Relaxed surfaces of Hf4Fe7Co (P-62m)

Miller indices refer to the conventional cell with roughly a = 8.6 Å, c = 8.1 Å. A slab's termination, or an adsorbate's site, needn't be the most stable one. Unless it was free, the lattice is the bulk crystal's, which may come from another functional.

A (10-10) slab (6 Co, 42 Fe and 24 Hf atoms, net moment 91.4 μB), relaxed in r2SCAN with the first 24 atoms held:
72
Lattice="8.1113 0 0 0 8.6131 0 0 0 28.6982" pbc="T T F"
Co 0 2.149 12.502
Fe 4.056 3.586 12.505
Co 0 6.456 12.488
Fe 4.056 7.893 12.486
Fe 0 0.018 13.724
Hf 2.529 1.435 13.739
Hf 5.582 1.435 13.739
Hf 1.541 4.307 13.738
Hf 6.57 4.307 13.738
Fe 4.056 5.735 13.732
Fe 2.023 7.174 13.732
Fe 6.089 7.174 13.732
Fe 0 2.157 14.959
Fe 4.056 3.598 14.979
Fe 0 6.439 14.99
Fe 4.056 7.9 14.989
Hf 1.532 0 16.225
Hf 6.579 0 16.225
Fe 4.056 1.427 16.225
Fe 2.023 2.878 16.225
Fe 6.089 2.878 16.225
Co 0 4.314 16.225
Hf 2.529 5.743 16.225
Hf 5.582 5.743 16.225
Fe 0 2.172 7.627
Fe 4.056 3.378 7.611
Fe 0 6.581 7.604
Fe 4.056 7.931 7.615
Hf 1.549 4.364 8.737
Hf 6.562 4.364 8.737
Co 0 0.031 8.812
Hf 2.484 1.376 8.755
Hf 5.627 1.376 8.755
Fe 4.056 5.701 8.794
Fe 2.039 7.18 8.79
Fe 6.072 7.18 8.79
Fe 0 2.172 9.971
Fe 4.056 3.571 9.963
Fe 0 6.458 10.035
Fe 4.056 7.889 10.028
Fe 4.056 1.427 11.245
Fe 2.025 2.867 11.244
Fe 6.086 2.867 11.244
Fe 0 4.319 11.24
Hf 1.542 0.004 11.271
Hf 6.569 0.004 11.271
Hf 2.523 5.731 11.261
Hf 5.588 5.731 11.261
Fe 0 6.453 17.449
Fe 0 2.128 17.452
Fe 4.056 3.617 17.452
Fe 4.056 7.891 17.469
Hf 2.537 1.434 18.683
Hf 5.574 1.434 18.683
Hf 1.532 4.3 18.671
Hf 6.58 4.3 18.671
Fe 4.056 5.748 18.742
Fe 0 8.603 18.73
Fe 2.023 7.174 18.754
Fe 6.088 7.174 18.754
Co 0 2.108 19.929
Fe 4.056 3.623 19.953
Co 0 6.499 20.068
Fe 4.056 7.859 20.079
Fe 0 4.304 20.959
Hf 1.563 0.03 21.116
Hf 6.548 0.03 21.116
Fe 4.056 1.436 21.086
Fe 2.008 2.838 21.054
Fe 6.104 2.838 21.054
Hf 2.475 5.673 21.114
Hf 5.637 5.673 21.114

A (10-10) slab (6 Co, 42 Fe and 24 Hf atoms, net moment 91.3 μB), relaxed in r2SCAN with the first 24 atoms held:
72
Lattice="8.1113 0 0 0 8.6131 0 0 0 28.6834" pbc="T T F"
Hf 1.541 0 12.473
Hf 6.57 0 12.473
Fe 4.056 1.428 12.466
Fe 2.023 2.867 12.466
Fe 6.089 2.867 12.466
Fe 0 4.324 12.459
Hf 2.529 5.742 12.473
Hf 5.582 5.742 12.473
Fe 0 2.132 13.724
Fe 4.056 3.593 13.724
Fe 0 6.463 13.694
Fe 4.056 7.905 13.713
Co 0 0.008 14.959
Hf 2.529 1.436 14.959
Hf 5.582 1.436 14.959
Hf 1.532 4.307 14.959
Hf 6.579 4.307 14.959
Fe 4.056 5.733 14.959
Fe 2.023 7.185 14.959
Fe 6.089 7.185 14.959
Fe 0 2.132 16.194
Fe 4.056 3.593 16.195
Fe 0 6.463 16.225
Fe 4.056 7.905 16.205
Hf 1.549 0.046 7.592
Hf 6.562 0.046 7.592
Fe 4.056 1.419 7.606
Fe 2.01 2.881 7.623
Fe 6.102 2.881 7.623
Hf 2.476 5.708 7.577
Hf 5.636 5.708 7.577
Co 0 4.247 7.804
Fe 0 6.476 8.604
Fe 4.056 7.874 8.649
Fe 4.056 3.629 8.734
Fe 0 2.092 8.784
Hf 2.535 1.443 10.013
Hf 5.576 1.443 10.013
Hf 1.525 4.311 10.019
Hf 6.586 4.311 10.019
Fe 4.056 5.753 9.967
Fe 2.011 7.172 9.956
Fe 6.101 7.172 9.956
Fe 0 8.606 10.003
Fe 4.056 3.612 11.241
Co 0 6.465 11.24
Fe 4.056 7.887 11.235
Co 0 2.126 11.261
Hf 1.544 0.004 17.435
Hf 6.567 0.004 17.435
Hf 2.525 5.735 17.431
Hf 5.587 5.735 17.431
Fe 4.056 1.429 17.469
Fe 2.018 2.867 17.471
Fe 6.094 2.867 17.471
Fe 0 4.323 17.476
Co 0 2.153 18.726
Fe 4.056 3.559 18.73
Co 0 6.464 18.658
Fe 4.056 7.888 18.677
Fe 0 0.037 19.879
Fe 4.056 5.705 19.913
Fe 2.024 7.172 19.908
Fe 6.087 7.172 19.908
Hf 2.516 1.371 19.96
Hf 5.595 1.371 19.96
Hf 1.577 4.355 19.951
Hf 6.534 4.355 19.951
Fe 0 2.342 21.038
Fe 4.056 3.497 21.084
Fe 0 6.42 21.061
Fe 4.056 7.854 21.1

A (0001) slab (6 Co, 42 Fe and 24 Hf atoms, net moment 90.9 μB), relaxed in r2SCAN with the first 24 atoms held:
72
Lattice="8.6131 0 0 -4.3065 7.4591 0 0 0 29.6904" pbc="T T F"
Hf 2.87 0 13.082
Hf -1.435 2.486 13.082
Hf 2.871 4.973 13.082
Fe 5.735 0 13.589
Fe 1.439 2.493 13.589
Fe -2.867 4.966 13.589
Hf 0 0 14.079
Hf 4.307 2.486 14.07
Hf 0 4.973 14.07
Co 4.299 0 15.611
Fe 2.174 1.235 15.611
Fe 6.456 1.266 15.611
Fe -0.018 2.5 15.611
Co -2.149 3.723 15.611
Co 2.157 3.736 15.611
Fe 4.289 4.959 15.611
Fe -2.132 6.224 15.611
Fe 2.15 6.194 15.611
Hf 0 0 17.144
Hf 4.307 2.486 17.152
Hf 0 4.973 17.152
Fe 5.735 0 17.634
Fe 1.439 2.493 17.634
Fe -2.867 4.966 17.634
Fe 2.204 1.262 7.561
Fe 6.419 1.278 7.561
Fe -0.009 2.539 7.561
Fe 4.297 4.92 7.561
Fe -2.103 6.198 7.561
Fe 2.112 6.182 7.561
Co 4.26 0 7.706
Co -2.13 3.689 7.706
Co 2.176 3.77 7.706
Hf 0 0 8.895
Hf 4.307 2.486 8.95
Hf 0 4.973 8.95
Fe 5.765 0 9.522
Fe 1.424 2.467 9.522
Fe -2.882 4.992 9.522
Hf 2.869 0 10.043
Hf -1.435 2.485 10.043
Hf 2.872 4.974 10.043
Fe 7.19 0 11.549
Fe 0.712 1.233 11.549
Fe -3.595 6.227 11.549
Fe 5.013 1.249 11.554
Fe 2.881 2.493 11.554
Fe 0.719 3.742 11.554
Fe 5.025 3.717 11.554
Fe -1.425 4.966 11.554
Fe 0.707 6.211 11.554
Hf 2.872 0 18.121
Hf -1.436 2.487 18.121
Hf 2.871 4.972 18.121
Fe 7.183 0 19.671
Fe 0.715 1.238 19.671
Fe 5.02 1.247 19.674
Fe 2.876 2.488 19.674
Fe 0.717 3.735 19.674
Fe 5.023 3.724 19.674
Fe -1.43 4.971 19.674
Fe -3.592 6.221 19.671
Fe 0.713 6.212 19.674
Hf 2.869 0 21.11
Hf -1.435 2.485 21.11
Hf 2.872 4.974 21.11
Fe 5.739 0 21.719
Fe 1.437 2.489 21.719
Fe -2.87 4.971 21.719
Hf 0 0 22.075
Hf 4.307 2.486 22.08
Hf 0 4.973 22.08

A (10-11) slab (6 Co, 42 Fe and 24 Hf atoms, net moment 91 μB), relaxed in r2SCAN with the first 29 atoms held:
72
Lattice="8.6131 0 0 4.3065 11.0196 0 0 0 25.9761" pbc="T T F"
Hf 4.307 3.153 11.027
Fe 2.174 5.135 11.149
Fe 6.456 5.114 11.172
Fe 11.491 10.643 11.15
Hf 8.613 7.098 11.277
Fe 5.735 7.459 11.609
Hf 11.483 7.832 11.952
Fe 8.595 4.278 12.081
Fe 5.015 9.799 12.068
Fe 9.326 9.792 12.076
Hf 2.871 0.742 12.189
Fe 5.746 1.12 12.527
Hf 8.613 1.47 12.857
Co 2.157 3.441 12.991
Co 6.464 3.451 12.981
Fe 7.186 8.956 12.986
Hf 4.307 5.422 13.114
Fe 10.052 5.772 13.444
Hf 7.178 6.15 13.782
Fe 4.289 2.614 13.89
Fe 5.015 8.112 13.903
Fe 9.326 8.12 13.895
Hf 11.483 10.079 14.019
Fe 5.735 10.452 14.362
Hf 8.613 10.813 14.694
Fe 2.15 1.778 14.799
Fe 6.481 1.757 14.822
Fe 2.878 7.268 14.821
Hf 8.613 3.739 14.944
Hf 8.53 10.55 7.747
Co 6.641 8.726 7.754
Fe 5.696 10.834 8.052
Hf 7.206 0.222 8.402
Fe 5.053 2.138 8.496
Fe 9.279 2.186 8.491
Fe 8.622 7.687 8.471
Hf 2.904 4.12 8.58
Fe 5.702 4.463 8.928
Hf 8.596 4.893 9.21
Fe 2.879 1.334 9.327
Fe 6.474 6.827 9.364
Fe 10.731 6.758 9.378
Hf 4.29 8.699 9.429
Fe 10.095 9.137 9.68
Fe 5.018 0.458 10.236
Co 4.291 5.959 10.21
Hf 7.15 9.519 10.168
Fe 0.703 0.456 10.265
Hf 7.19 2.459 10.402
Fe 1.441 2.813 10.696
Fe 5.746 4.076 15.266
Hf 2.876 4.431 15.565
Fe 5.013 6.431 15.713
Fe 9.332 6.435 15.73
Co 8.602 0.941 15.759
Hf 7.161 8.394 15.818
Fe 10.078 8.766 16.303
Hf 4.3 9.213 16.544
Fe 2.156 0.063 16.612
Fe 6.416 0.125 16.602
Fe 7.181 5.55 16.631
Hf 4.259 2.012 16.795
Fe 1.411 2.451 17.064
Hf 7.214 2.771 17.402
Fe 4.993 4.684 17.497
Fe 9.375 4.738 17.489
Fe 8.603 10.225 17.496
Hf 2.908 6.649 17.596
Fe 5.705 7.106 17.936
Hf 8.506 7.247 18.222
Co 6.531 9.237 18.236
Fe 2.853 3.962 18.335
